Relaxed crystal structures

SrScCoRuAg (I4/mmm), relaxed in r2SCAN:
{"group": "I4/mmm", "cell": {"a": 4.141, "c": 27.002}, "sites": [["Sr", "4e", 0, 0, 0.1629], ["Sc", "4e", 0, 0, 0.4357], ["Co", "4e", 0, 0, 0.0499], ["Ru", "4c", 0, 0.5, 0], ["Ag", "4e", 0, 0, 0.279]]}

SrScCoRuAg (Cmcm), relaxed in r2SCAN:
{"group": "Cmcm", "cell": {"a": 4.321, "b": 41.151, "c": 4.644}, "sites": [["Sr", "4c", 0, 0.2826, 0.25], ["Sr", "4c", 0, 0.6419, 0.25], ["Sc", "4c", 0, 0.5553, 0.25], ["Sc", "4c", 0, 0.9394, 0.25], ["Co", "4a", 0, 0, 0], ["Co", "4c", 0, 0.4906, 0.25], ["Ru", "4c", 0, 0.0934, 0.25], ["Ru", "4c", 0, 0.4076, 0.25], ["Ag", "4c", 0, 0.1995, 0.25], ["Ag", "4c", 0, 0.861, 0.25]]}

SrScCoRuAg (P3m1), relaxed in r2SCAN:
{"group": "P3m1", "cell": {"a": 5.049, "c": 19.945}, "sites": [["Ru", "3d", 0.4987, 0.5013, 0], ["Sc", "1a", 0, 0, 0.0802], ["Co", "1c", "2/3", "1/3", 0.1034], ["Sc", "1b", "1/3", "2/3", 0.1271], ["Co", "3d", 0.83, 0.17, 0.2024], ["Sc", "1b", "1/3", "2/3", 0.2757], ["Ru", "1a", 0, 0, 0.2982], ["Sr", "1c", "2/3", "1/3", 0.3598], ["Ag", "1b", "1/3", "2/3", 0.4456], ["Ag", "1a", 0, 0, 0.4429], ["Sr", "1c", "2/3", "1/3", 0.5408], ["Sr", "1b", "1/3", "2/3", 0.6983], ["Ag", "1a", 0, 0, 0.777], ["Sr", "1c", "2/3", "1/3", 0.8343], ["Ag", "1b", "1/3", "2/3", 0.8766], ["Sc", "1a", 0, 0, 0.9306]]}

SrScCoRuAg (Pm), relaxed in r2SCAN:
{"group": "Pm", "cell": {"a": 4.603, "b": 4.468, "c": 83.208, "beta": 90.32}, "sites": [["Co", "1a", 0.495, 0, 0.9982], ["Co", "1b", 0.2438, 0.5, 0.0001], ["Co", "1b", 0.7427, 0.5, -0.0001], ["Co", "1a", -0.006, 0, 0.0098], ["Co", "2c", 0.494, 0.2516, 0.0244], ["Co", "1b", -0.0075, 0.5, 0.0247], ["Co", "1a", 0.001, 0, 0.038], ["Co", "1a", 0.5011, 0, 0.0493], ["Co", "1b", 0.245, 0.5, 0.0504], ["Co", "1b", 0.7522, 0.5, 0.0506], ["Co", "1a", -0.0067, 0, 0.0664], ["Co", "2c", 0.4974, 0.2543, 0.0734], ["Co", "1b", -0.0107, 0.5, 0.0807], ["Co", "1a", 0.2164, 0, 0.0933], ["Ru", "1a", 0.7454, 0, 0.0977], ["Ru", "1b", 0.442, 0.5, 0.1006], ["Sc", "1a", 0.3978, 0, 0.1236], ["Sc", "1b", 0.9172, 0.5, 0.1198], ["Ru", "1a", 0.9016, 0, 0.1402], ["Ru", "1b", 0.4091, 0.5, 0.14], ["Sc", "1a", 0.408, 0, 0.1602], ["Sc", "1b", 0.9094, 0.5, 0.1592], ["Ru", "1a", 0.9119, 0, 0.1785], ["Ru", "1b", 0.411, 0.5, 0.1786], ["Sc", "1a", 0.4135, 0, 0.198], ["Sc", "1b", 0.9132, 0.5, 0.1978], ["Ru", "1a", 0.9152, 0, 0.2169], ["Ru", "1b", 0.4153, 0.5, 0.217], ["Sc", "1a", 0.4172, 0, 0.2362], ["Sc", "1b", 0.9171, 0.5, 0.2361], ["Ru", "1a", 0.9193, 0, 0.2553], ["Ru", "1b", 0.419, 0.5, 0.2553], ["Sc", "1a", 0.4211, 0, 0.2744], ["Sc", "1b", 0.921, 0.5, 0.2744], ["Ru", "1a", 0.9228, 0, 0.2937], ["Ru", "1b", 0.4228, 0.5, 0.2937], ["Sc", "1a", 0.4247, 0, 0.3127], ["Sc", "1b", 0.9247, 0.5, 0.3127], ["Ru", "1a", 0.9268, 0, 0.332], ["Ru", "1b", 0.4268, 0.5, 0.332], ["Sc", "1a", 0.4288, 0, 0.3507], ["Sc", "1b", 0.9288, 0.5, 0.3507], ["Ru", "1a", 0.9308, 0, 0.371], ["Ru", "1b", 0.4308, 0.5, 0.3711], ["Sc", "1a", 0.4324, 0, 0.3882], ["Sc", "1b", 0.9325, 0.5, 0.3882], ["Ag", "1a", 0.9347, 0, 0.4123], ["Sr", "1b", 0.436, 0.5, 0.4259], ["Ag", "1a", 0.4393, 0, 0.4566], ["Sr", "1b", 0.9402, 0.5, 0.4658], ["Sr", "1a", 0.4434, 0, 0.4975], ["Ag", "1b", 0.9445, 0.5, 0.5078], ["Ag", "1b", 0.4464, 0.5, 0.528], ["Sr", "1a", 0.9475, 0, 0.5383], ["Sr", "1b", 0.4508, 0.5, 0.5703], ["Ag", "1a", 0.9519, 0, 0.5807], ["Ag", "1a", 0.4539, 0, 0.6009], ["Sr", "1b", 0.955, 0.5, 0.6112], ["Sr", "1a", 0.4583, 0, 0.6432], ["Ag", "1b", 0.9593, 0.5, 0.6535], ["Ag", "1b", 0.4613, 0.5, 0.6737], ["Sr", "1a", 0.9624, 0, 0.6841], ["Sr", "1b", 0.4656, 0.5, 0.716], ["Ag", "1a", 0.9666, 0, 0.7264], ["Ag", "1a", 0.4686, 0, 0.7466], ["Sr", "1b", 0.9697, 0.5, 0.7569], ["Sr", "1a", 0.473, 0, 0.7889], ["Ag", "1b", 0.9741, 0.5, 0.7993], ["Ag", "1b", 0.4761, 0.5, 0.8194], ["Sr", "1a", 0.9771, 0, 0.8298], ["Sr", "1b", 0.4805, 0.5, 0.8618], ["Ag", "1a", 0.9816, 0, 0.872], ["Ag", "1a", 0.4836, 0, 0.8922], ["Sr", "1b", 0.9847, 0.5, 0.9027], ["Sr", "1a", 0.4876, 0, 0.9348], ["Ag", "1b", 0.9885, 0.5, 0.9446], ["Ag", "1b", 0.4911, 0.5, 0.9696], ["Sr", "1a", 0.9919, 0, 0.9732]]}

SrScCoRuAg (Pmc21), relaxed in r2SCAN:
{"group": "Pmc2_1", "cell": {"a": 4.302, "b": 6.916, "c": 6.995}, "sites": [["Sc", "2b", 0.5, 0.4947, 0.16], ["Sr", "2b", 0.5, 0.0531, 0.9056], ["Ru", "2a", 0, 0.5593, 0.418], ["Co", "2a", 0, 0.7374, 0.7197], ["Ag", "2a", 0, 0.7926, 0.0987]]}

SrScCoRuAg (P1), relaxed in r2SCAN:
{"group": "P1", "cell": {"a": 4.582, "b": 4.534, "c": 83.019, "alpha": 93.03, "beta": 88.29, "gamma": 88.87}, "sites": [["Co", "1a", 0.1, 0.23, 0.003], ["Co", "1a", 0.6043, 0.3486, -0.0079], ["Co", "1a", 0.4207, 0.8702, -0.0135], ["Co", "1a", 0.8826, 0.7849, -0.0032], ["Co", "1a", 0.0353, 0.9996, 0.0285], ["Co", "1a", 0.5766, 1.1075, 0.0159], ["Co", "1a", 0.3323, 0.6642, 0.011], ["Co", "1a", 0.8073, 0.5489, 0.0228], ["Co", "1a", -0.0435, 0.757, 0.0532], ["Co", "1a", 0.2774, 0.4263, 0.036], ["Co", "1a", 0.4987, -0.1202, 0.0405], ["Co", "1a", 0.7445, 0.302, 0.0489], ["Co", "1a", 0.2167, 0.1826, 0.0613], ["Co", "1a", 0.6815, 0.0445, 0.0745], ["Co", "1a", 0.4197, 0.6491, 0.0647], ["Co", "1a", 0.9196, 0.5177, 0.0781], ["Ru", "1a", 1.1293, -0.0159, 0.0891], ["Ru", "1a", 0.4579, 0.4708, 0.0917], ["Sc", "1a", 0.5484, -0.0059, 0.1111], ["Sc", "1a", 1.0136, 0.4952, 0.1118], ["Ru", "1a", 1.0261, 0.0149, 0.1297], ["Ru", "1a", 0.5165, 0.5145, 0.1294], ["Sc", "1a", 0.5107, 0.0344, 0.1492], ["Sc", "1a", 1.0089, 0.5344, 0.1494], ["Ru", "1a", 0.9982, 0.0523, 0.1681], ["Ru", "1a", 0.4998, 0.5524, 0.1681], ["Sc", "1a", 0.488, 0.0713, 0.1875], ["Sc", "1a", -0.0116, 0.5713, 0.1875], ["Ru", "1a", -0.0222, 0.0899, 0.2066], ["Ru", "1a", 0.4776, 0.5899, 0.2066], ["Sc", "1a", 0.4669, 0.1088, 0.2258], ["Sc", "1a", -0.0329, 0.6088, 0.2258], ["Ru", "1a", -0.0439, 0.1276, 0.245], ["Ru", "1a", 0.4566, 0.6276, 0.245], ["Sc", "1a", 0.4458, 0.1462, 0.2641], ["Sc", "1a", -0.0542, 0.6462, 0.2641], ["Ru", "1a", -0.0647, 0.165, 0.2833], ["Ru", "1a", 0.4351, 0.665, 0.2834], ["Sc", "1a", 0.4247, 0.1837, 0.3023], ["Sc", "1a", -0.0754, 0.6837, 0.3023], ["Ru", "1a", -0.0861, 0.2028, 0.3217], ["Ru", "1a", 0.4139, 0.7028, 0.3217], ["Sc", "1a", 0.4035, 0.2211, 0.3404], ["Sc", "1a", -0.0965, 0.7211, 0.3404], ["Ru", "1a", -0.1078, 0.2411, 0.3608], ["Ru", "1a", 0.3922, 0.741, 0.3608], ["Sc", "1a", 0.3827, 0.2577, 0.3778], ["Sc", "1a", -0.1173, 0.7577, 0.3778], ["Ag", "1a", 0.3694, -0.2187, 0.4019], ["Sr", "1a", 0.8617, 0.2946, 0.4154], ["Ag", "1a", 0.8446, -0.1747, 0.446], ["Sr", "1a", 0.3394, 0.3346, 0.4554], ["Sr", "1a", 0.822, -0.1344, 0.487], ["Ag", "1a", 0.3164, 0.3758, 0.4973], ["Ag", "1a", 0.8051, 0.3957, 0.5175], ["Sr", "1a", 0.2994, -0.0941, 0.5278], ["Sr", "1a", 0.7817, 0.4373, 0.5598], ["Ag", "1a", 0.276, -0.0524, 0.5702], ["Ag", "1a", 0.7647, -0.0326, 0.5904], ["Sr", "1a", 0.259, 0.4776, 0.6007], ["Sr", "1a", 0.7413, 0.009, 0.6326], ["Ag", "1a", 0.2355, 0.5191, 0.6429], ["Ag", "1a", 0.7242, 0.539, 0.6632], ["Sr", "1a", 0.2184, 0.0491, 0.6735], ["Sr", "1a", 0.7009, 0.5804, 0.7054], ["Ag", "1a", 0.1952, 0.0905, 0.7158], ["Ag", "1a", 0.6839, 0.1104, 0.736], ["Sr", "1a", 0.1781, 0.6205, 0.7463], ["Sr", "1a", 0.6598, 0.1517, 0.7783], ["Ag", "1a", 0.1539, 0.6618, 0.7886], ["Ag", "1a", 0.6424, 0.6816, 0.8088], ["Sr", "1a", 0.1367, 0.1916, 0.8191], ["Sr", "1a", 0.6192, 0.7228, 0.8511], ["Ag", "1a", 0.1135, 0.233, 0.8613], ["Ag", "1a", 0.6023, 0.253, 0.8816], ["Sr", "1a", 0.0962, 0.7631, 0.892], ["Sr", "1a", 0.5806, 0.2948, 0.9241], ["Ag", "1a", 0.0739, 0.8045, 0.9341], ["Ag", "1a", 0.5637, 0.8246, 0.9549], ["Sr", "1a", 0.061, 0.3351, 0.9656]]}

SrScCoRuAg (P-1), relaxed in r2SCAN:
{"group": "P-1", "cell": {"a": 4.578, "b": 4.56, "c": 83.361, "alpha": 90.29, "beta": 88.81, "gamma": 89.18}, "sites": [["Co", "2i", 0.1306, 0.2048, 0.0044], ["Co", "2i", 0.3426, 0.6698, 0.0073], ["Co", "2i", 0.6071, 0.058, 0.0178], ["Co", "2i", 0.8064, 0.5259, 0.0206], ["Co", "2i", 0.0883, 0.9336, 0.0293], ["Co", "2i", 0.28, 0.4121, 0.0316], ["Co", "2i", 0.5549, 0.7784, 0.0429], ["Co", "2i", 0.7913, 0.2583, 0.0453], ["Ru", "2i", 1.0047, 0.713, 0.057], ["Ru", "2i", 0.3305, 0.202, 0.0586], ["Sc", "2i", 0.4274, 0.7061, 0.0784], ["Sc", "2i", 0.892, 0.2061, 0.0789], ["Ru", "2i", 0.9083, 0.71, 0.0967], ["Ru", "2i", 0.3984, 0.21, 0.0966], ["Sc", "2i", 0.3966, 0.7122, 0.1161], ["Sc", "2i", 0.895, 0.2121, 0.1162], ["Ru", "2i", 0.8877, 0.7134, 0.135], ["Ru", "2i", 0.389, 0.2135, 0.135], ["Sc", "2i", 0.3809, 0.7151, 0.1538], ["Sc", "2i", 0.8813, 0.2151, 0.1538], ["Ru", "2i", 0.8734, 0.717, 0.1739], ["Ru", "2i", 0.3734, 0.2171, 0.174], ["Sc", "2i", 0.3669, 0.7188, 0.1908], ["Sc", "2i", 0.8671, 0.2187, 0.1909], ["Ag", "2i", 0.8583, 0.7215, 0.2147], ["Sr", "2i", 0.3531, 0.223, 0.228], ["Ag", "2i", 0.3416, 0.7261, 0.2584], ["Sr", "2i", 0.838, 0.2271, 0.2677], ["Sr", "2i", 0.3257, 0.7301, 0.2991], ["Ag", "2i", 0.8218, 0.2311, 0.3093], ["Ag", "2i", 0.3142, 0.2331, 0.3293], ["Sr", "2i", 0.8104, 0.7341, 0.3396], ["Sr", "2i", 0.2986, 0.2372, 0.3713], ["Ag", "2i", 0.7947, 0.7383, 0.3816], ["Ag", "2i", 0.2872, 0.7402, 0.4016], ["Sr", "2i", 0.7833, 0.2412, 0.4119], ["Sr", "2i", 0.2713, 0.7444, 0.4435], ["Ag", "2i", 0.7675, 0.2454, 0.4538], ["Ag", "2i", 0.2599, 0.2474, 0.4739], ["Sr", "2i", 0.756, 0.7484, 0.4841]]}

SrScCoRuAg (P21/m), relaxed in r2SCAN:
{"group": "P2_1/m", "cell": {"a": 4.838, "b": 4.722, "c": 39.013, "beta": 92.98}, "sites": [["Sr", "2e", 0.1729, 0.25, 0.3194], ["Sr", "2e", 0.2992, 0.25, 0.6156], ["Sr", "2e", 0.6349, 0.25, 0.2301], ["Sr", "2e", 0.7638, 0.25, 0.5325], ["Sc", "2e", 0.0509, 0.25, 0.0717], ["Sc", "2e", 0.5215, 0.25, 0.0241], ["Sc", "2e", 0.8814, 0.25, 0.8108], ["Sc", "2e", 0.9196, 0.25, 0.8841], ["Co", "2a", 0, 0, 0], ["Co", "2e", 0.2143, 0.25, 0.9519], ["Co", "4f", 0.428, 0.5019, 0.903], ["Ru", "2e", 0.3361, 0.25, 0.1478], ["Ru", "2e", 0.3985, 0.25, 0.8439], ["Ru", "2e", 0.7097, 0.25, 0.952], ["Ru", "2e", 0.8511, 0.25, 0.1476], ["Ag", "2e", 0.2103, 0.25, 0.4064], ["Ag", "2e", 0.3363, 0.25, 0.7021], ["Ag", "2e", 0.7268, 0.25, 0.4455], ["Ag", "2e", 0.8515, 0.25, 0.738]]}
